Relaxed structures from a DFT study of an O vacancy in amorphous In-Ga-Zn oxide (In:Ga:Zn = 4:2:3)

They can include metastable forms and reference structures, such as a clean host or a free molecule. Learned potentials proposed many of the starting structures, and made any amorphous part.

A periodic cell (Ga16In32O95Zn24), relaxed in r2SCAN:
167
Lattice="13.0016 0 0 0 13.0016 0 0 0 13.0016" pbc="T T T"
Ga 11.266 10.236 0.02
O 8.47 0.943 0.088
O 7.832 8.622 0.231
Zn 9.943 4.469 0.345
In 7.54 10.684 0.271
O 9.733 6.341 0.533
In 5.353 1.651 0.581
O 1.479 12.646 0.589
O 12.333 1.757 0.757
O 3.386 2.42 0.932
O 4.536 7.957 0.885
O 11.171 11.983 0.935
O 5.783 5.128 1.03
Ga 2.276 3.869 1.065
Ga 4.243 9.757 1.2
O 2.897 5.542 1.349
O 12.59 7.187 1.319
O 5.68 10.873 1.405
Zn 12.73 12.961 1.416
Zn 1.497 6.929 1.454
O 10.62 9.433 1.57
Ga 4.505 6.307 1.695
In 8.879 7.754 1.877
O 10.936 4.08 2.023
In 7.898 0.954 2.09
Ga 12.462 3.019 2.072
O 8.166 11.7 2.053
O 2.88 10.345 2.244
Zn 2.081 12.078 2.338
Zn 5.221 12.594 2.279
O 8.147 3.042 2.51
O 1.077 3.754 2.461
Ga 11.95 8.429 2.453
Zn 10.018 11.23 2.457
In 6.733 4.535 2.887
O 7.598 6.483 2.938
O 3.464 0.156 3.06
O 2.188 7.476 3.243
Zn 11.045 5.615 3.321
O 0.334 12.373 3.348
O 9.549 0.782 3.369
O 10.606 7.495 3.371
O 8.509 9.227 3.448
O 4.895 6.203 3.483
O 0.019 9.47 3.52
Zn 2.008 9.308 3.576
Zn 3.763 1.992 3.714
In 9.939 2.858 3.729
O 12.197 2.402 3.832
O 5.321 3.102 3.775
In 7.209 10.768 3.881
O 5.706 12.176 4.088
O 12.713 5.645 4.317
O 10.661 11.158 4.311
Ga 12.486 11.014 4.36
In 6.492 7.261 4.53
Zn 0.483 0.959 4.553
In 0.78 3.925 4.641
O 9.836 4.758 4.601
O 2.062 2.306 4.725
O 5.979 9.285 4.685
In 3.253 6.636 4.752
In 9.778 8.633 4.977
In 3.674 12.204 5.014
O 6.904 4.762 5.089
O 2.877 10.205 5.192
In 9.89 12.951 5.309
O 4.468 1.125 5.541
Ga 5.917 3.207 5.534
O 7.959 11.987 5.541
Zn 6.326 0.143 5.766
O 9.955 2.111 5.772
O 2.187 5.195 5.762
Ga 8.566 5.231 5.801
O 8.331 7.144 5.841
O 12.065 0.394 6.003
In 12.872 6.743 5.974
O 4.826 7.269 6.026
O 1.811 12.995 5.987
O 11.373 8.1 6.243
O 12.921 10.69 6.182
In 4.798 9.495 6.383
O 6.9 1.902 6.531
O 1.496 7.933 6.457
O 12.867 3.343 6.6
In 2.826 1.759 6.667
Ga 11.575 2.099 6.716
Ga 1.791 9.779 6.669
O 9.354 9.749 6.756
O 4.958 11.647 6.769
O 4.863 3.529 7.013
Ga 0.453 12.347 7.106
Zn 3.36 4.67 7.179
O 8.613 4.374 7.399
Zn 8.481 11.375 7.406
O 9.42 0.077 7.534
In 8.722 2.254 7.554
In 8.241 8.214 7.739
In 11.484 9.578 7.709
Zn 5.404 7.035 7.926
O 6.218 9.004 7.893
O 3.263 9.164 7.857
O 12.925 6.032 7.971
O 1.615 11.078 7.991
O 2.288 3.166 8.123
O 10.706 2.299 8.444
Ga 4.765 12.415 8.435
O 3.773 0.959 8.459
In 0.492 4.092 8.498
O 3.808 6.12 8.466
O 12.932 0.321 8.563
In 5.657 2.314 8.606
O 7.141 6.674 8.585
In 1.859 7.319 8.551
O 6.314 0.272 8.979
O 9.957 8.282 9.01
O 12.875 8.511 9.085
O 11.037 11.073 9.105
In 10.855 0.218 9.155
O 8.046 10.624 9.256
In 8.073 5.077 9.386
In 11.479 6.828 9.405
Ga 2.612 10.292 9.397
O 7.573 2.942 9.457
O 10.082 5.366 9.702
O 4.358 11.092 9.696
Zn 2.874 2.113 9.822
In 6.122 9.81 9.837
O 1.82 5.435 9.89
O 4.38 3.365 9.984
Zn 10.701 3.602 10.048
Ga 3.641 5.048 10.026
O 12.586 3.564 10.232
O 2.386 8.564 10.224
Zn 7.58 12.408 10.179
Zn 0.651 12.744 10.267
In 9.806 9.93 10.36
O 9.106 0.533 10.489
O 1.569 11.16 10.693
O 5.645 8.251 11.038
O 11.869 0.501 11.143
O 1.671 1.33 11.05
O 12.438 6.637 11.259
In 0.404 8.644 11.284
O 7.3 5.569 11.388
In 8.131 2.274 11.457
O 6.572 11.254 11.476
O 4.352 5.706 11.581
Zn 1.034 5.604 11.71
O 11.088 8.885 11.687
In 12.96 2.323 11.818
In 3.722 7.878 11.846
Zn 4.636 11.626 11.757
O 9.917 3.273 11.858
Zn 7.121 7.381 11.995
O 4.377 0.409 12.215
Ga 5.858 4.753 12.214
O 9.519 11.016 12.166
O 6.316 2.956 12.268
In 10.202 0.084 12.372
O 1.786 7.345 12.495
O 3.581 10.124 12.478
O 1.099 3.935 12.642
Zn 1.765 10.966 12.626
Zn 2.616 0.98 12.757
Zn 11.293 7.085 12.766
O 0.12 9.989 12.888

A periodic cell (Ga16In32O95Zn24), relaxed in HSE06:
167
Lattice="13.0016 0 0 0 13.0016 0 0 0 13.0016" pbc="T T T"
O 8.51 0.966 0.082
O 7.816 8.622 0.255
In 7.523 10.675 0.277
Zn 9.911 4.455 0.394
In 5.35 1.669 0.578
O 9.725 6.337 0.572
O 1.486 12.637 0.594
O 12.358 1.769 0.766
O 3.391 2.436 0.898
O 4.515 7.951 0.878
O 11.173 11.977 0.904
O 5.792 5.127 1.024
Ga 2.269 3.867 1.073
Ga 4.226 9.752 1.192
O 12.606 7.232 1.31
O 2.895 5.537 1.356
O 5.66 10.868 1.379
Zn 12.73 12.956 1.4
Zn 1.506 6.935 1.456
O 10.631 9.438 1.557
Ga 4.508 6.299 1.675
In 8.866 7.752 1.886
O 10.954 4.082 2.043
O 8.152 11.7 2.041
In 7.894 0.994 2.058
Ga 12.474 3.021 2.087
O 2.875 10.34 2.244
Zn 2.094 12.086 2.34
Zn 5.225 12.561 2.295
Zn 10.01 11.221 2.43
O 8.16 3.09 2.471
O 1.094 3.739 2.487
Ga 11.941 8.44 2.461
In 6.73 4.541 2.889
O 7.587 6.496 2.949
O 3.479 0.146 3.089
O 2.198 7.482 3.258
O 0.342 12.38 3.344
O 9.491 0.831 3.378
Zn 11.063 5.613 3.353
O 10.61 7.495 3.37
O 4.906 6.2 3.462
O 8.543 9.24 3.453
O 0.01 9.488 3.514
Zn 2.001 9.313 3.581
In 9.932 2.875 3.726
Zn 3.773 1.978 3.771
O 12.194 2.412 3.84
O 5.331 3.099 3.799
In 7.243 10.772 3.908
O 5.714 12.147 4.105
O 10.668 11.232 4.275
O 12.724 5.638 4.365
Ga 12.478 11.032 4.354
In 6.485 7.26 4.532
Zn 0.471 0.956 4.556
O 9.835 4.757 4.61
In 0.785 3.916 4.663
In 3.273 6.602 4.72
O 6.03 9.284 4.721
O 2.047 2.287 4.76
In 9.762 8.583 4.988
In 3.684 12.194 5.032
O 6.911 4.763 5.079
O 2.884 10.2 5.203
In 9.887 12.977 5.29
Ga 5.939 3.213 5.549
O 7.981 11.992 5.539
O 4.455 1.112 5.571
O 2.232 5.174 5.737
Zn 6.336 0.139 5.764
O 9.963 2.114 5.77
Ga 8.562 5.223 5.804
O 8.327 7.132 5.845
O 12.071 0.405 5.999
In 12.863 6.739 6.01
O 4.819 7.272 6
O 1.823 12.961 6.019
O 11.368 8.09 6.246
O 12.891 10.691 6.171
In 4.819 9.498 6.39
O 6.918 1.897 6.517
O 1.465 7.932 6.522
O 12.861 3.345 6.615
In 2.806 1.72 6.687
Ga 11.575 2.096 6.721
O 9.348 9.719 6.746
Ga 1.809 9.764 6.679
O 4.966 11.646 6.778
O 4.909 3.546 7.038
Ga 0.435 12.322 7.1
Zn 3.373 4.65 7.182
O 8.595 4.358 7.392
Zn 8.524 11.365 7.398
O 9.434 0.08 7.524
In 8.728 2.252 7.544
In 8.234 8.201 7.738
In 11.484 9.564 7.705
Zn 5.399 7.024 7.906
O 6.225 8.987 7.898
O 3.287 9.186 7.852
O 12.918 6.018 7.99
O 1.549 11.02 8.006
O 2.281 3.16 8.107
O 10.699 2.291 8.442
Ga 4.783 12.427 8.436
O 12.909 0.302 8.549
O 3.778 0.96 8.467
In 0.492 4.087 8.5
O 3.796 6.125 8.462
In 5.666 2.326 8.616
O 7.14 6.651 8.556
In 1.851 7.318 8.572
O 6.314 0.296 8.988
O 9.937 8.269 9.007
In 10.849 0.214 9.15
O 12.833 8.488 9.108
O 11.011 11.06 9.079
O 8.043 10.615 9.255
In 8.067 5.072 9.379
In 11.456 6.819 9.412
Ga 2.623 10.315 9.393
O 7.575 2.947 9.459
O 10.072 5.354 9.656
O 4.395 11.087 9.676
Zn 2.883 2.129 9.816
In 6.127 9.806 9.829
O 1.828 5.438 9.89
O 4.383 3.383 9.971
Ga 3.651 5.064 10.025
Zn 10.703 3.606 10.056
O 12.59 3.557 10.229
O 2.352 8.594 10.215
Zn 7.579 12.399 10.175
In 9.806 9.919 10.343
Zn 0.668 12.802 10.252
O 9.103 0.53 10.487
O 1.722 11.316 10.676
O 5.628 8.266 11.033
O 11.857 0.525 11.136
O 1.67 1.386 11.061
O 12.409 6.612 11.266
In 0.375 8.58 11.282
O 7.289 5.585 11.372
In 8.14 2.278 11.454
O 6.581 11.236 11.478
O 4.361 5.715 11.577
Zn 1.022 5.588 11.7
O 11.038 8.851 11.688
Zn 4.638 11.609 11.748
In 12.954 2.338 11.83
In 3.71 7.894 11.839
O 9.887 3.313 11.855
Zn 7.097 7.395 11.999
O 9.523 11.006 12.143
Ga 5.868 4.753 12.207
In 10.2 0.061 12.35
O 4.389 0.38 12.268
O 6.321 2.956 12.256
O 1.787 7.334 12.473
O 3.571 10.105 12.472
Zn 1.758 10.98 12.582
Zn 2.622 0.969 12.748
O 1.064 3.948 12.677
Zn 11.273 7.084 12.786
O 0.095 10.022 12.753
Ga 11.247 10.224 12.992
